Relaxed structures: Ga2STe2

In Ga2STe2, every Ga atom was replaced by Al or In. Each began in the structure of Ga2STe2, and the atoms and the lattice relaxed within its symmetry.

Ga2STe2 (Imm2), relaxed in PBEsol (Quantum ESPRESSO):
{"group": "Imm2", "cell": {"a": 4.102, "b": 11.885, "c": 5.695}, "sites": [["Ga", "4d", 0, 0.1501, 0.0009], ["S", "2a", 0, 0, 0.2369], ["Te", "4d", 0, 0.35, 0.2021]]}

Ga2STe2 (Imm2), relaxed in WC (SIESTA):
{"group": "Imm2", "cell": {"a": 4.132, "b": 11.987, "c": 5.74}, "sites": [["Ga", "4d", 0, 0.1498, 0.0007], ["S", "2a", 0, 0, 0.2388], ["Te", "4d", 0, 0.3501, 0.2014]]}

Al2STe2 (Imm2), relaxed in PBEsol (Quantum ESPRESSO):
{"group": "Imm2", "cell": {"a": 4.109, "b": 11.951, "c": 5.762}, "sites": [["Al", "4d", 0, 0.1489, 0.0008], ["S", "2a", 0, 0, 0.2269], ["Te", "4d", 0, 0.3466, 0.2073]]}

Al2STe2 (Imm2), relaxed in WC (SIESTA):
{"group": "Imm2", "cell": {"a": 4.128, "b": 12.028, "c": 5.8}, "sites": [["Al", "4d", 0, 0.1491, 0.9993], ["S", "2a", 0, 0, 0.772], ["Te", "4d", 0, 0.3468, 0.7932]]}

In2STe2 (Imm2), relaxed in WC (SIESTA):
{"group": "Imm2", "cell": {"a": 4.367, "b": 12.687, "c": 5.839}, "sites": [["In", "4d", 0, 0.1507, 0.9969], ["S", "2a", 0, 0, 0.7352], ["Te", "4d", 0, 0.3576, 0.814]]}

Al2STe2 (Imm2), held on the lattice of Ga2STe2, relaxed in PBEsol (Quantum ESPRESSO):
{"group": "Imm2", "cell": {"a": 4.102, "b": 11.885, "c": 5.695}, "sites": [["Al", "4d", 0, 0.1486, 0.001], ["S", "2a", 0, 0, 0.2321], ["Te", "4d", 0, 0.3479, 0.2044]]}

Al2STe2 (Imm2), held on the lattice of Ga2STe2, relaxed in WC (SIESTA):
{"group": "Imm2", "cell": {"a": 4.132, "b": 11.987, "c": 5.739}, "sites": [["Al", "4d", 0, 0.1488, 0.0007], ["S", "2a", 0, 0, 0.2322], ["Te", "4d", 0, 0.3476, 0.2047]]}
